Relaxed structures from a DFT study of interstitial H near the interface of amorphous ZrO2 on amorphous Al2O3

They can include metastable forms and reference structures, such as a clean host or a free molecule. Learned potentials proposed many of the starting structures, and made any amorphous part.

A periodic cell (Al52HO158Zr40, charge -1), relaxed in HSE06:
251
Lattice="11 0 0 0 11 0 0 0 23.5601" pbc="T T T"
Al 3.286 7.153 0.096
O 0.721 4.522 0.152
Zr 0.035 6.569 0.188
Zr 4.658 2.244 0.416
Zr 1.098 9.477 0.38
O 9.614 3.1 0.504
O 3.758 5.43 0.548
O 7.101 7.251 0.527
O 2.287 0.156 0.572
Zr 8.135 1.785 0.759
O 10.075 8.296 1.049
Zr 8.016 8.937 1.031
Zr 4.468 9.996 1.056
O 1.671 7.581 1.25
O 8.598 10.941 1.349
O 4.373 7.78 1.444
O 7.412 5.007 1.619
O 0.862 1.979 1.664
O 6.301 9.834 1.741
Zr 5.343 5.809 1.904
O 4.324 1.062 1.975
O 4.993 3.665 2.004
O 10.225 5.874 2.11
Zr 10.994 3.846 2.173
O 0.716 9.85 2.364
O 6.921 1.612 2.452
O 3.288 9.864 2.705
Zr 2.058 0.606 2.754
O 1.586 4.355 3.11
Zr 10.59 8.132 3.066
O 8.464 8.976 3.106
Zr 2.97 7.941 3.295
Zr 8.256 5.373 3.433
O 3.908 6.135 3.372
O 6.629 6.73 3.388
Zr 7.408 10.838 3.44
Zr 5.192 2.364 3.564
O 9.477 3.641 3.575
O 1.211 7.198 3.898
O 9.094 0.781 4.127
O 3.287 1.579 4.094
O 6.941 3.946 4.233
O 9.359 6.995 4.391
O 6.024 9.597 4.444
O 0.967 0.759 4.452
Zr 2.723 4.943 4.628
O 4.425 3.843 4.737
O 6.574 1.385 4.936
Zr 7.423 8.002 4.88
Zr 8.348 2.523 4.998
O 10.818 9.006 4.985
O 3.445 8.419 5.209
Zr 10.371 10.893 5.518
O 8.407 9.782 5.64
O 1.805 3.398 5.663
O 7.497 6.025 5.714
Zr 2.328 1.428 5.954
Zr 5.825 4.746 6.047
O 1.583 5.941 6.085
Zr 10.884 7.173 6.052
Zr 4.783 9.572 6.161
O 4.141 0.539 6.338
O 9.964 1.95 6.294
O 10.183 5.197 6.272
O 4.141 5.932 6.303
O 7.714 3.49 6.698
O 6.493 8.419 6.664
O 1.248 10.923 6.762
Zr 0.715 4.163 7.197
O 4.911 3.38 7.316
O 1.085 8.15 7.404
Zr 2.895 6.985 7.49
Zr 8.493 5.255 7.551
Zr 7.766 9.847 7.578
O 9.874 10.538 7.57
Zr 5.672 1.592 7.729
O 9.405 7.281 7.674
O 7.715 0.94 7.829
O 5.779 10.453 7.912
O 1.574 2.376 7.955
O 6.456 5.363 7.975
O 3.748 8.808 7.959
Zr 9.527 1.708 8.308
O 10.031 3.768 8.401
Zr 0.699 9.951 8.445
O 1.445 5.554 8.484
O 4.038 1.15 8.954
O 3.838 6.183 9.235
O 6.183 2.673 9.439
Zr 5.209 4.532 9.354
O 8.364 9.314 9.441
O 10.907 0.766 9.551
O 8.617 5.553 9.607
Zr 4.306 10.153 9.559
O 2.174 10.547 9.732
Zr 2.285 1.91 9.817
O 3.244 3.761 9.862
Zr 9.452 7.478 9.854
O 0.062 8.758 10.013
O 5.738 8.639 10.128
O 8.985 2.342 10.228
H 5.851 6.092 10.266
Zr 2.034 5.426 10.382
O 5.889 0.091 10.626
O 0.807 3.756 10.647
O 2.274 7.421 10.577
Zr 9.68 4.177 10.736
O 10.712 6.164 10.993
Zr 4.455 7.355 10.951
Zr 7.266 9.682 11.15
Zr 5.607 2.012 11.266
O 3.649 9.278 11.381
Zr 10.196 0.939 11.506
O 3.708 1.588 11.492
O 5.415 4.085 11.486
O 8.291 7.787 11.459
Zr 1.538 9.042 11.58
O 1.324 1.503 11.748
O 8.266 0.347 11.933
O 3.419 5.84 12.237
O 10.94 10.178 12.274
O 10.276 2.75 12.406
Al 0.954 3.268 12.397
O 5.863 6.817 12.467
O 9.091 4.938 12.611
Al 10.468 6.288 12.841
Al 2.72 1.221 12.94
Al 5.218 5.218 12.859
O 0.919 7.538 12.987
O 6.48 1.939 13.055
Al 7.464 7.441 13.06
O 6.978 9.195 13.119
O 0.875 4.99 13.155
O 2.093 10.419 13.388
Al 8.078 1.143 13.609
O 2.275 2.949 13.552
Al 2.328 6.575 13.611
O 4.18 0.619 13.877
O 9.801 0.656 13.914
O 9.014 7.023 13.916
O 6.589 4.521 13.976
Al 8.329 4.36 14.131
O 3.402 8.041 14.092
Al 0.311 10.626 14.06
Al 3.526 9.934 14.426
Al 5.619 1.365 14.491
O 8.593 2.672 14.494
O 4.535 5.569 14.554
O 6.997 0.298 14.827
Al 1.613 4.079 14.867
O 6.654 7.443 14.922
Al 6.807 9.489 14.879
O 0.909 1.18 14.999
Al 10.25 2.081 15.037
Al 4.799 7.376 15.038
O 2.069 5.804 15.241
O 10.88 3.809 15.391
Al 5.547 4.41 15.409
O 5.059 9.425 15.363
O 10.873 9.609 15.424
O 5.297 2.642 15.695
Al 8.398 7.248 15.738
O 8.496 5.149 15.822
O 8.269 9.126 15.832
O 3.045 10.749 15.969
Al 2.188 1.297 16.216
O 2.418 3.14 16.178
O 10.096 7.004 16.376
O 9.745 1.204 16.509
Al 9.34 10.386 16.537
Al 10.334 5.16 16.557
O 4.275 7.136 16.726
Al 0.099 8.414 16.704
Al 2.404 6.232 16.981
O 5.902 4.864 17.082
Al 4.331 10.207 17.149
O 1.672 7.874 17.363
Al 5.609 2.265 17.466
Al 7.712 4.85 17.502
O 0.821 5.422 17.499
O 7.478 6.93 17.525
O 7.31 2.86 17.582
O 5.39 0.563 17.657
Al 8.597 1.676 17.727
O 8.055 0.007 17.769
Al 5.695 7.435 17.788
O 10.371 9.66 17.817
O 2.511 1.497 17.924
Al 2.55 3.34 17.972
O 5.575 9.162 17.965
O 9.593 4.434 18.063
O 3.238 5.089 18.105
O 3.008 10.021 18.404
O 4.466 3.081 18.612
Al 4.946 4.902 18.657
Al 6.768 10.278 18.712
Al 2.143 8.621 18.897
O 1.149 3.494 19.123
Al 0.18 5.024 19.183
O 9.204 2.048 19.314
O 7.634 5.117 19.288
O 5.364 6.55 19.262
Al 2.686 0.471 19.445
Al 8.019 6.983 19.395
Al 10.691 10.342 19.417
O 7.593 8.864 19.544
O 9.741 6.898 19.65
O 0.859 0.598 19.734
Al 8.803 3.821 19.75
O 0.698 8.967 19.857
O 6.674 0.386 20.224
O 1.131 6.215 20.162
O 3.059 7.89 20.175
Al 0.973 2.271 20.385
O 2.732 1.981 20.457
O 5.305 4.442 20.459
Al 8.242 1.24 20.648
Al 3.95 3.198 20.604
Al 0.016 7.53 20.613
O 9.438 10.751 20.556
O 10.238 4.234 20.726
O 3.734 10.617 20.753
O 7.774 2.989 20.957
Al 2.703 6.291 21.017
Al 5.755 6.106 21.13
O 7.267 7.026 21.111
Al 7.247 8.765 21.277
Al 5.266 0.266 21.429
O 2.959 4.509 21.361
Al 3.97 8.857 21.387
O 5.052 2.218 21.597
O 5.658 9.376 21.664
Al 6.374 3.467 21.811
O 4.343 6.942 21.917
O 0.448 2.417 22.098
O 0.063 8.049 22.316
Al 9.495 10.628 22.313
O 8.441 1.023 22.433
Al 10.344 3.868 22.548
O 6.45 5.088 22.526
O 8.356 9.301 22.556
O 1.957 6.353 22.665
O 9.416 5.511 22.959
O 3.127 8.933 23.047
Al 2.491 4.555 23.131
O 0.035 10.948 23.058
O 5.075 0.344 23.215
O 2.777 2.784 23.45
Al 1.265 1.559 23.5
O 6.577 2.728 23.47
Al 7.746 5.71 23.543

A periodic cell (Al104HO316Zr80, charge +1), relaxed in HSE06:
501
Lattice="11 11 0 -11 11 0 0 0 23.5601" pbc="T T T"
O 0.693 4.499 0.148
Al 3.277 7.129 0.087
Al 3.287 18.121 0.082
Zr 0.014 6.545 0.165
O 0.694 15.501 0.162
Zr 0.012 17.544 0.179
Zr 1.096 9.456 0.387
Zr -6.394 13.229 0.426
Zr 4.615 13.235 0.429
Zr 1.093 20.456 0.386
O -1.407 3.072 0.522
O -3.892 7.243 0.492
O 7.084 7.25 0.507
O -1.406 14.075 0.525
O 3.727 5.406 0.56
O -8.72 11.142 0.579
O 2.283 11.142 0.586
O 3.73 16.4 0.559
Zr -2.896 12.796 0.806
Zr 8.107 12.778 0.81
Zr -2.957 8.878 1.041
Zr -6.539 9.968 1.04
Zr 4.465 9.979 1.047
O -0.913 8.267 1.059
Zr 8.022 8.901 1.062
O -0.936 19.258 1.064
O 1.64 7.553 1.272
O 1.629 18.551 1.289
O -6.643 7.748 1.435
O 4.361 7.756 1.434
O -2.452 10.941 1.423
O 8.551 10.928 1.421
O -3.592 4.986 1.604
O -3.59 15.984 1.581
O 0.84 1.937 1.675
O -4.702 9.772 1.72
O 0.844 12.937 1.681
O 6.289 9.792 1.762
Zr -5.673 5.758 1.908
Zr 5.332 5.769 1.896
O -6.661 12.049 1.993
O 4.334 12.056 1.993
O 4.983 14.65 2.016
O -6.019 14.651 2.012
O -0.785 5.844 2.111
O -0.804 16.824 2.117
Zr -0.023 3.8 2.156
Zr -0.008 14.793 2.178
O 0.743 9.803 2.382
O 0.724 20.813 2.378
O -4.053 12.623 2.615
O 6.946 12.609 2.587
O -7.708 9.845 2.682
O 3.308 9.854 2.697
Zr -8.943 11.579 2.758
Zr 2.061 11.573 2.765
O 1.58 4.302 3.095
Zr -0.341 8.034 3.062
O -2.504 8.935 3.104
O 8.486 8.937 3.119
O 1.58 15.315 3.121
Zr -0.378 19.072 3.065
Zr 2.983 7.917 3.248
Zr 2.959 18.907 3.241
Zr -3.574 10.763 3.344
Zr -2.724 5.344 3.401
O 3.93 6.125 3.381
O -4.35 6.697 3.384
O 6.664 6.679 3.397
Zr 7.406 10.773 3.42
Zr -2.701 16.342 3.355
O 3.914 17.118 3.38
O -1.53 3.59 3.559
Zr -5.848 13.378 3.596
Zr 5.172 13.365 3.598
O -1.537 14.573 3.57
O 1.273 7.045 3.899
O 1.227 18.091 3.939
O -7.727 12.592 4.105
O 3.284 12.568 4.116
O 9.033 11.699 4.217
O 6.952 14.935 4.221
O -4.039 14.96 4.222
O -2.028 11.694 4.29
O -1.598 6.955 4.388
O -1.612 17.948 4.392
O 6.091 9.575 4.498
O -4.878 9.652 4.482
O -10.031 11.722 4.464
O 0.958 11.725 4.466
Zr 2.633 4.989 4.589
Zr 2.687 15.952 4.62
O -6.594 14.928 4.699
O 4.427 14.895 4.715
Zr 7.478 7.941 4.895
Zr -3.521 7.958 4.882
O -0.058 8.956 4.947
Zr 8.34 13.493 5.011
O -0.096 19.97 4.961
O -7.503 8.413 5.104
O 3.473 8.405 5.133
O 6.465 12.466 5.146
Zr -2.68 13.506 5.052
O -4.602 12.606 5.252
Zr -0.602 10.806 5.542
Zr 10.39 10.83 5.535
O 1.83 3.407 5.669
O -3.461 6 5.718
O -2.43 9.54 5.725
O 8.503 9.616 5.69
O 1.84 14.38 5.676
O -3.489 17.013 5.776
Zr -8.687 12.403 5.958
Zr 2.325 12.385 5.962
Zr -5.158 15.727 5.95
Zr 5.865 15.75 5.997
Zr -0.013 18.16 6.034
Zr -0.087 7.16 6.083
Zr -6.214 9.479 6.14
O 1.631 5.94 6.166
Zr 4.785 9.455 6.157
O 1.668 16.919 6.164
O -0.983 1.925 6.267
O -0.756 5.179 6.298
O -6.873 11.442 6.304
O 4.134 11.415 6.318
O -1.007 12.966 6.28
O -0.721 16.174 6.283
O 4.223 5.943 6.499
O 4.211 16.913 6.477
O -4.501 8.354 6.646
O -3.242 3.487 6.682
O 6.509 8.31 6.698
O -3.319 14.575 6.736
O -9.728 10.873 6.778
O 1.264 10.868 6.777
Zr 0.774 4.144 7.237
O -6.086 14.34 7.232
O 4.914 14.274 7.206
Zr 0.808 15.127 7.248
Zr -5.253 12.447 7.442
O 1.157 19.101 7.428
Zr -2.46 5.249 7.533
O 1.121 8.111 7.451
Zr 5.748 12.424 7.463
Zr -2.368 16.271 7.486
Zr -3.191 9.737 7.582
Zr 7.818 9.735 7.585
O -1.076 10.493 7.607
O 9.926 10.473 7.601
O -3.217 11.849 7.633
O -1.53 18.288 7.641
Zr 2.891 6.915 7.668
O -1.55 7.275 7.673
O 7.786 11.83 7.652
Zr 2.932 17.905 7.682
O 1.592 2.329 7.92
O -5.176 10.397 7.912
O 5.829 10.371 7.928
O 1.601 13.313 7.927
O -4.521 5.29 7.979
H 6.171 6.442 8.025
O 3.79 8.74 7.966
O -7.2 8.752 7.952
O -4.598 16.501 8.048
Zr -1.421 1.618 8.249
Zr -1.416 12.618 8.258
O -0.959 3.731 8.414
O -0.935 14.741 8.411
Zr 0.753 20.869 8.45
Zr 0.752 9.888 8.473
O 1.604 16.467 8.547
O 1.59 5.467 8.551
O -6.994 12.029 8.901
O 4.034 12.019 8.927
Zr 5.152 15.239 9.037
Zr -6 15.207 9.095
O 6.198 13.428 9.23
O -4.843 13.463 9.237
O 0.032 0.744 9.521
O 4.113 6.092 9.455
O -2.625 9.248 9.465
O 8.379 9.24 9.472
Zr -6.665 10.061 9.53
Zr 4.334 10.051 9.546
O 0.023 11.747 9.534
O -2.363 16.584 9.516
O 4.139 17.071 9.45
O -2.354 5.581 9.566
O 3.204 3.664 9.792
O -8.785 10.435 9.783
O 2.218 10.442 9.8
Zr -8.745 12.749 9.779
Zr 2.285 12.788 9.799
O 3.264 14.645 9.763
Zr -1.506 7.446 9.907
Zr -1.506 18.442 9.911
O 0.084 19.707 10.037
O -2.024 2.179 10.117
O 0.068 8.735 10.051
O -2.031 13.195 10.108
O -5.214 8.527 10.174
O 5.778 8.501 10.166
O 2.288 7.432 10.324
O 2.327 18.406 10.31
Zr 2.084 5.392 10.523
Zr 2.2 16.33 10.487
O 0.825 3.74 10.645
Zr -1.373 4.05 10.621
O 0.871 14.748 10.649
Zr -1.377 15.075 10.618
O -5.133 10.97 10.664
O 5.851 10.956 10.697
O -0.298 6.083 11.084
Zr -6.507 7.305 11.101
Zr 4.474 7.301 11.121
Zr -5.367 12.89 11.122
Zr 5.617 12.897 11.104
O -5.421 15.049 11.091
O 5.629 15.049 11.07
O -0.369 17.072 11.101
Zr -3.693 9.62 11.185
Zr 7.303 9.613 11.188
O -7.32 9.149 11.441
Zr -0.788 0.858 11.467
O 3.679 9.145 11.455
Zr -0.792 11.877 11.47
O -7.282 12.605 11.451
O 3.71 12.619 11.472
O -2.517 7.861 11.588
Zr 1.568 8.974 11.592
O -2.535 18.85 11.585
Zr 1.58 19.947 11.576
O 1.31 1.448 11.741
O 1.305 12.456 11.754
O -2.756 11.344 11.917
O 8.253 11.323 11.914
O -2.725 4.472 12.133
O -2.752 15.475 12.109
O 3.256 5.92 12.205
O -4.801 6.579 12.193
O 6.179 6.576 12.201
O -0.803 13.761 12.242
O 3.281 16.918 12.205
O -0.803 2.732 12.26
Al -4.445 4.848 12.271
O -0.034 10.131 12.297
Al -4.468 15.843 12.277
O -0.021 21.116 12.286
Al 0.9 3.181 12.365
Al 0.902 14.197 12.371
Al -0.203 6.29 12.868
Al -8.249 12.225 12.916
Al 2.742 12.233 12.931
O -4.52 13.106 12.937
O 6.479 13.09 12.919
Al -0.206 17.284 12.87
O 1.149 7.475 13.02
O 1.154 18.464 13.008
Al -3.418 7.356 13.113
Al -3.428 18.349 13.114
O 0.712 4.796 13.203
O -4.005 9.109 13.15
O 6.988 9.101 13.152
O 0.702 15.797 13.224
O -8.876 10.478 13.404
O 2.118 10.478 13.407
Al -2.879 12.344 13.509
Al 8.121 12.332 13.501
O 2.216 2.89 13.552
O 2.216 13.9 13.56
O -1.868 6.32 13.678
O -1.878 17.313 13.681
Al 2.767 6.587 13.819
O -6.746 11.652 13.83
O 4.244 11.655 13.841
O -1.162 11.773 13.834
O 9.834 11.75 13.836
Al 2.778 17.583 13.814
O -4.358 4.641 14.03
O -4.363 15.644 14.036
Al -2.573 4.559 14.131
O -7.429 8.192 14.127
O 3.568 8.191 14.129
Al -10.67 10.677 14.063
Al 0.325 10.688 14.068
Al -2.581 15.57 14.137
O -2.349 2.822 14.435
Al -7.409 10.02 14.433
Al 3.588 10.02 14.437
Al -5.366 12.532 14.416
Al 5.636 12.531 14.405
O -2.343 13.837 14.434
O 4.398 5.881 14.662
O -3.957 11.462 14.704
O 7.04 11.457 14.699
O 4.406 16.882 14.661
Al 1.524 4.072 14.848
Al -4.134 9.688 14.828
Al 6.864 9.685 14.829
O -4.203 7.34 14.896
O 6.792 7.336 14.9
Al 1.525 15.077 14.857
O 0.846 1.189 15.094
Al -0.783 2.117 15.085
O 0.848 12.194 15.098
Al -0.78 13.128 15.093
Al -6.076 7.551 15.185
Al 4.921 7.55 15.187
O 1.958 5.816 15.253
Al -5.58 15.634 15.301
Al 5.426 15.632 15.295
O 1.967 16.82 15.256
O -5.807 9.499 15.42
O 5.19 9.498 15.421
O -0.195 9.645 15.396
O -0.188 20.637 15.394
O -0.179 3.834 15.476
O -5.768 13.841 15.545
O 5.236 13.839 15.538
O -0.175 14.834 15.495
O -2.774 9.183 15.837
O 8.227 9.179 15.834
O -2.575 5.208 15.965
O -7.947 10.778 15.956
O 3.047 10.773 15.96
O -2.576 16.212 15.971
Al -2.799 7.317 16.092
Al -2.799 18.314 16.094
O 2.377 3.174 16.177
Al -8.82 12.319 16.233
Al 2.183 12.32 16.238
O 2.382 14.175 16.183
O -1.026 7.084 16.386
O -1.025 18.082 16.388
Al -1.686 10.424 16.547
Al 9.317 10.418 16.544
O -1.397 12.223 16.488
O 9.606 12.217 16.488
Al -0.776 5.181 16.61
Al -0.773 16.185 16.618
Al 0.047 8.461 16.685
Al 0.051 19.457 16.687
O -6.66 7.377 16.848
O 4.34 7.377 16.85
Al 2.226 6.233 16.997
Al 2.234 17.235 17
O -5.158 15.887 17.062
O 5.845 15.883 17.058
Al -6.66 10.311 17.178
Al 4.34 10.31 17.178
O 1.614 7.91 17.342
Al -5.515 13.433 17.318
Al 5.486 13.432 17.312
O 1.617 18.909 17.345
O -5.734 11.761 17.396
O 5.264 11.761 17.391
Al -3.367 4.653 17.504
O 0.69 5.49 17.544
O 7.232 13.848 17.529
O -3.77 13.854 17.533
Al -3.37 15.661 17.511
O 0.695 16.494 17.551
O -3.647 7.154 17.676
Al 8.486 12.65 17.747
Al -2.516 12.657 17.749
O -3.646 18.152 17.68
O -0.651 9.708 17.814
O -2.985 10.975 17.821
O 8.016 10.967 17.821
O -0.65 20.703 17.814
O -8.551 12.529 17.942
O 2.45 12.529 17.947
Al 2.51 3.371 17.97
Al -5.385 7.635 18.004
Al 5.617 7.635 18.005
Al 2.514 14.372 17.974
O -1.445 4.36 18.106
O 3.168 5.173 18.068
O -1.444 15.369 18.115
O 3.172 16.173 18.073
O -5.455 9.364 18.195
O 5.546 9.364 18.195
O -8.03 10.06 18.4
O 2.972 10.061 18.403
Al 4.875 4.984 18.627
O -6.622 14.165 18.582
O 4.383 14.164 18.582
Al 4.882 15.982 18.627
Al 2.12 8.648 18.881
Al -4.098 10.219 18.912
Al 6.902 10.216 18.914
Al 2.12 19.648 18.884
O 1.137 3.537 19.143
O 1.14 14.538 19.148
Al 0.115 5.039 19.226
O -3.412 5.102 19.248
Al 0.119 16.039 19.231
O -1.906 2.046 19.322
O -1.908 13.053 19.324
O -3.413 16.106 19.256
O -5.704 6.584 19.357
O 5.294 6.586 19.359
Al -0.327 10.372 19.427
Al -0.329 21.368 19.427
Al -3.006 6.933 19.458
Al -8.348 11.494 19.451
Al 2.655 11.494 19.454
Al -3.007 17.935 19.466
O -1.276 6.817 19.667
O -3.343 8.824 19.705
O 7.649 8.818 19.712
O -1.278 17.825 19.681
Al -2.22 3.821 19.773
O 0.655 8.97 19.837
O -10.171 11.623 19.757
O 0.832 11.624 19.763
Al -2.219 14.826 19.78
O 0.656 19.97 19.843
O 1.107 6.219 20.178
O 3.018 7.911 20.18
O 1.105 17.22 20.187
O 3.019 18.909 20.181
O -4.332 11.408 20.282
O 6.669 11.406 20.281
Al 0.966 2.3 20.396
Al 0.971 13.302 20.402
O -5.696 15.431 20.448
O -8.281 12.991 20.47
O 2.724 12.993 20.473
O 5.307 15.431 20.45
Al -0.008 7.533 20.603
O -1.578 10.786 20.573
O 9.42 10.776 20.575
Al -7.06 14.211 20.582
Al 3.945 14.211 20.585
Al -0.006 18.535 20.615
O -0.778 4.212 20.743
Al -2.775 12.273 20.716
Al 8.227 12.268 20.715
O -0.777 15.213 20.75
O -7.287 10.62 20.767
O 3.715 10.623 20.77
Al 2.669 6.301 21.02
Al 2.67 17.298 21.023
O -3.208 14.03 21.055
O 7.796 14.027 21.052
Al -5.309 6.072 21.175
Al 5.685 6.073 21.174
O -3.759 6.943 21.174
O -3.759 17.939 21.189
O 2.953 4.518 21.361
Al -3.78 8.678 21.407
Al 7.215 8.676 21.417
Al -7.066 8.869 21.392
Al 3.933 8.87 21.393
Al -5.763 11.271 21.445
Al 5.24 11.271 21.448
O 2.954 15.517 21.364
O -5.975 13.219 21.605
O 5.03 13.219 21.607
O -5.365 9.353 21.697
O 5.633 9.354 21.702
Al -4.663 14.455 21.844
Al 6.344 14.453 21.846
O -6.703 6.943 21.945
O 4.294 6.945 21.944
O 0.418 2.397 22.107
O 0.424 13.401 22.114
O 0.036 8.038 22.309
Al -1.507 10.627 22.321
Al 9.487 10.618 22.325
O 0.045 19.043 22.323
O -2.569 12.011 22.495
O 8.427 12.003 22.492
Al -0.689 3.838 22.555
O -4.646 5.059 22.593
O -2.63 9.293 22.597
O 8.364 9.285 22.607
Al -0.685 14.842 22.563
O -4.656 16.059 22.593
O 1.927 6.34 22.677
O 1.928 17.34 22.683
O -1.613 5.481 22.958
O -1.613 16.491 22.958
Al 2.464 4.541 23.127
O -7.907 8.916 23.062
O 3.092 8.921 23.061
O 0.022 10.935 23.089
Al 2.464 15.538 23.131
O 0.018 21.931 23.086
O -5.949 11.339 23.225
O 5.062 11.343 23.229
Al 1.236 1.53 23.502
O 2.737 2.77 23.455
Al -3.283 5.683 23.524
Al 1.243 12.532 23.507
O -4.457 13.687 23.512
O 6.551 13.69 23.512
O 2.74 13.769 23.459
Al -3.29 16.707 23.504
